Relaxed structures: CuZn(110) on Y2O3(110) (bixbyite structure)

The metal film is strained to fit the substrate, and the learned potential PET-MAD placed it. DFT then relaxed the substrate's upper half and the film's two nearest planes, with the rest of the film rigid.

The interface (24 Cu, 48 O, 32 Y and 24 Zn atoms), relaxed in r2SCAN+rVV10:
128
Lattice="-3.0551 8.641 0 -9.1652 0 0 0 0 32.9601" pbc="T T F"
O -3.92 4.39 5.5
O -6.877 6.312 5.565
O -9.703 2.735 5.732
Y -7.374 8.434 5.7
O -5.504 1.663 5.784
Y -7.662 2.129 5.909
Y -4.6 6.423 5.876
Y -1.822 4.477 6.059
O -2.401 6.682 6.081
O -5.33 8.623 6.123
Y -4.784 3.307 7.224
O -8.303 0.817 7.447
Y -1.335 1.385 7.526
O -7.094 3.423 7.501
O -8.297 7.821 7.514
Y -7.466 5.655 7.609
O -2.595 3.245 7.749
O -9.658 5.267 7.75
O -5.146 5.54 7.792
Y -10.524 7.386 7.859
O -2.322 0.101 9.156
O -5.114 2.201 9.238
Y -7.428 2.013 9.287
O -2.597 6.333 9.424
Y -4.58 0.002 9.524
O -9.64 2.306 9.548
Y -1.542 4.313 9.504
O -7.107 6.431 9.734
Y -4.792 6.62 9.735
O -9.907 8.563 9.817
Y -1.72 1.218 11.097
O -7.105 3.055 11.22
O -9.642 5.394 11.198
O -2.582 3.374 11.29
Y -4.781 2.96 11.364
O -5.115 5.175 11.445
Y -10.891 7.281 11.364
O -3.914 0.801 11.519
O -3.914 7.835 11.528
Y -7.44 5.261 11.607
O -6.974 0.017 12.93
O -0.715 1.928 13.002
Y -10.498 4.184 12.989
Y -4.577 6.478 13.216
O -6.834 6.796 13.157
Y -7.632 2.166 13.258
O -2.322 6.162 13.323
Y -4.773 0.139 13.483
O -5.377 2.389 13.482
O -8.315 4.315 13.576
O -5.262 5.103 14.928
Y -10.88 7.708 14.867
O -2.205 3.531 14.965
O -4.046 7.793 14.995
Y -1.318 1.359 15.08
Y -7.447 5.688 15.101
O -3.525 0.953 15.2
O -8.68 7.563 15.245
O -8.149 1.288 15.328
Y -4.379 3.087 15.335
O -8.44 4.442 16.738
Y -4.398 6.328 16.686
O -11.237 6.469 16.7
O -5.632 2.048 16.957
Y -1.537 4.33 16.994
O -6.582 6.628 17.049
Y -7.659 8.615 17.015
O -1.001 2.145 17.183
Y -7.838 2.341 17.322
O -3.782 4.207 17.359
O -4.007 7.536 18.421
O -8.905 7.59 18.407
Y -7.883 5.633 18.579
O -3.611 1.043 18.838
Y -4.782 2.946 18.781
Y -10.971 7.287 18.79
Y -1.409 0.863 18.863
O -8.3 0.981 19.044
O -6.843 3.687 19.045
O -10.066 5.115 19.062
Zn -8.403 1.643 20.949
Zn -3.583 0.509 20.984
Zn -10.031 4.668 20.957
Cu -6.853 3.807 21.062
Zn -5.601 6.276 21.264
Cu -1.841 2.375 21.471
Cu -3.134 5.805 21.527
Cu -8.009 7.056 21.49
Cu -5.908 1.296 21.598
Zn -4.252 3.486 21.635
Cu -4.077 8.347 21.604
Zn -10.512 7.742 21.723
Cu -8.912 3.377 22.887
Zn -7.343 5.425 23.198
Cu -9.804 5.959 23.163
Cu -7.901 0.865 23.286
Cu -3.828 1.748 23.269
Zn -6.3 2.913 23.336
Zn -2.318 4.079 23.288
Cu -5.981 7.768 23.284
Cu -4.777 5.087 23.382
Zn -8.535 8.396 23.417
Zn -1.255 1.268 23.459
Zn -3.141 7.142 23.49
Zn -3.137 0.634 25.29
Cu -5.682 1.354 25.29
Zn -8.228 2.074 25.29
Cu -1.609 2.794 25.29
Zn -4.155 3.515 25.29
Cu -6.701 4.235 25.29
Zn -9.247 4.955 25.29
Cu -2.627 5.675 25.29
Zn -5.173 6.395 25.29
Cu -7.719 7.115 25.29
Zn -10.265 7.835 25.29
Cu -3.646 8.555 25.29
Cu -7.719 0.634 27.345
Zn -1.1 1.354 27.345
Cu -3.646 2.074 27.345
Zn -6.192 2.794 27.345
Cu -8.738 3.515 27.345
Zn -2.118 4.235 27.345
Cu -4.664 4.955 27.345
Zn -7.21 5.675 27.345
Cu -9.756 6.395 27.345
Zn -3.137 7.115 27.345
Cu -5.682 7.835 27.345
Zn -8.228 8.555 27.345

The strained film alone (24 Cu and 24 Zn atoms), relaxed in r2SCAN+rVV10:
48
Lattice="-3.0551 8.641 0 -9.1652 0 0 0 0 32.9601" pbc="T T F"
Zn -3.328 0.571 21.344
Zn -8.42 2.006 21.349
Zn -4.337 3.452 21.349
Zn -9.43 4.884 21.355
Zn -5.362 6.325 21.351
Zn -10.451 7.778 21.35
Cu -5.878 1.291 21.458
Cu -1.798 2.714 21.453
Cu -6.877 4.175 21.452
Cu -2.82 5.614 21.462
Cu -7.909 7.042 21.457
Cu -3.848 8.496 21.453
Cu -7.845 0.596 23.341
Cu -3.776 2.026 23.338
Cu -8.86 3.465 23.35
Cu -4.783 4.915 23.339
Cu -9.882 6.344 23.333
Cu -5.814 7.789 23.343
Zn -1.221 1.309 23.365
Zn -6.308 2.759 23.358
Zn -2.238 4.186 23.355
Zn -7.327 5.631 23.361
Zn -3.249 7.084 23.358
Zn -8.352 8.51 23.358
Zn -3.137 0.634 25.29
Cu -5.682 1.354 25.29
Zn -8.228 2.074 25.29
Cu -1.609 2.794 25.29
Zn -4.155 3.515 25.29
Cu -6.701 4.235 25.29
Zn -9.247 4.955 25.29
Cu -2.627 5.675 25.29
Zn -5.173 6.395 25.29
Cu -7.719 7.115 25.29
Zn -10.265 7.835 25.29
Cu -3.646 8.555 25.29
Cu -7.719 0.634 27.345
Zn -1.1 1.354 27.345
Cu -3.646 2.074 27.345
Zn -6.192 2.794 27.345
Cu -8.738 3.515 27.345
Zn -2.118 4.235 27.345
Cu -4.664 4.955 27.345
Zn -7.21 5.675 27.345
Cu -9.756 6.395 27.345
Zn -3.137 7.115 27.345
Cu -5.682 7.835 27.345
Zn -8.228 8.555 27.345

The substrate's slab alone (48 O and 32 Y atoms), relaxed in r2SCAN+rVV10:
80
Lattice="-3.0551 8.641 0 -9.1652 0 0 0 0 32.9601" pbc="T T F"
O -3.92 4.39 5.5
O -6.877 6.312 5.565
O -9.703 2.735 5.732
Y -7.374 8.434 5.7
O -5.504 1.663 5.784
Y -7.662 2.129 5.909
Y -4.6 6.423 5.876
Y -1.822 4.477 6.059
O -2.401 6.682 6.081
O -5.33 8.623 6.123
Y -4.784 3.307 7.224
O -8.303 0.817 7.447
Y -1.335 1.385 7.526
O -7.094 3.423 7.501
O -8.297 7.821 7.515
Y -7.466 5.655 7.609
O -2.595 3.245 7.749
O -9.658 5.267 7.75
O -5.146 5.54 7.792
Y -10.524 7.386 7.859
O -2.322 0.101 9.156
O -5.114 2.201 9.238
Y -7.428 2.013 9.287
O -2.597 6.333 9.424
Y -4.58 0.002 9.524
O -9.64 2.306 9.548
Y -1.542 4.313 9.504
O -7.107 6.431 9.734
Y -4.792 6.62 9.735
O -9.907 8.563 9.817
Y -1.72 1.218 11.097
O -7.105 3.055 11.22
O -9.642 5.394 11.198
O -2.582 3.374 11.29
Y -4.781 2.96 11.364
O -5.115 5.175 11.445
Y -10.891 7.281 11.364
O -3.914 0.801 11.519
O -3.914 7.835 11.528
Y -7.44 5.261 11.607
O -6.969 0.005 12.915
O -0.727 1.928 12.999
Y -10.495 4.181 12.992
Y -4.579 6.478 13.232
O -6.837 6.801 13.151
Y -7.639 2.16 13.259
O -2.325 6.163 13.315
Y -4.775 0.134 13.5
O -5.383 2.386 13.469
O -8.311 4.314 13.556
O -2.221 3.514 14.943
O -5.26 5.106 14.928
Y -10.882 7.713 14.859
O -4.059 7.788 15.019
Y -1.328 1.354 15.082
Y -7.455 5.687 15.098
O -3.526 0.939 15.195
O -8.153 1.282 15.294
Y -4.383 3.077 15.313
O -8.685 7.569 15.273
O -8.488 4.413 16.672
Y -4.425 6.326 16.72
O -11.26 6.484 16.679
O -5.619 2.007 16.926
Y -1.558 4.298 17.004
O -6.601 6.588 17.041
Y -7.604 8.6 17.081
O -1.011 2.081 17.196
Y -7.832 2.284 17.328
O -3.815 4.218 17.33
Y -7.971 5.505 18.52
O -4.061 7.398 18.615
O -8.79 7.585 18.555
O -3.488 1.202 18.741
Y -4.816 2.936 18.69
Y -10.899 7.243 18.701
O -8.295 0.809 18.864
Y -1.322 0.805 18.897
O -6.807 3.684 18.932
O -10.125 5.14 18.953

The strained film alone (24 Cu and 24 Zn atoms), relaxed in r2SCAN+rVV10:
48
Lattice="-3.0551 8.641 0 -9.1652 0 0 0 0 32.9601" pbc="T T F"
Zn -3.017 0.976 21.2
Zn -8.109 2.417 21.2
Zn -4.036 3.857 21.2
Zn -9.127 5.297 21.2
Zn -5.054 6.737 21.2
Zn -10.146 8.177 21.2
Cu -0.471 0.256 21.312
Cu -5.563 1.696 21.312
Cu -1.49 3.137 21.312
Cu -6.581 4.577 21.312
Cu -2.508 6.017 21.312
Cu -7.6 7.457 21.312
Zn -5.059 0.255 23.217
Cu -7.606 0.975 23.192
Zn -0.985 1.695 23.217
Cu -3.532 2.415 23.192
Zn -6.077 3.135 23.217
Cu -8.624 3.855 23.192
Zn -2.004 4.575 23.217
Cu -4.55 5.295 23.192
Zn -7.096 6.015 23.217
Cu -9.642 6.735 23.192
Zn -3.022 7.455 23.217
Cu -5.569 8.176 23.192
Cu -0.471 0.258 25.149
Zn -3.017 0.978 25.149
Cu -5.563 1.698 25.149
Zn -8.109 2.418 25.149
Cu -1.49 3.138 25.149
Zn -4.035 3.858 25.149
Cu -6.581 4.578 25.149
Zn -9.127 5.299 25.149
Cu -2.508 6.019 25.149
Zn -5.054 6.739 25.149
Cu -7.6 7.459 25.149
Zn -10.146 8.179 25.149
Zn -5.054 0.258 27.204
Cu -7.6 0.978 27.204
Zn -0.98 1.698 27.204
Cu -3.526 2.418 27.204
Zn -6.072 3.138 27.204
Cu -8.618 3.858 27.204
Zn -1.999 4.578 27.204
Cu -4.545 5.299 27.204
Zn -7.091 6.019 27.204
Cu -9.636 6.739 27.204
Zn -3.017 7.459 27.204
Cu -5.563 8.179 27.204
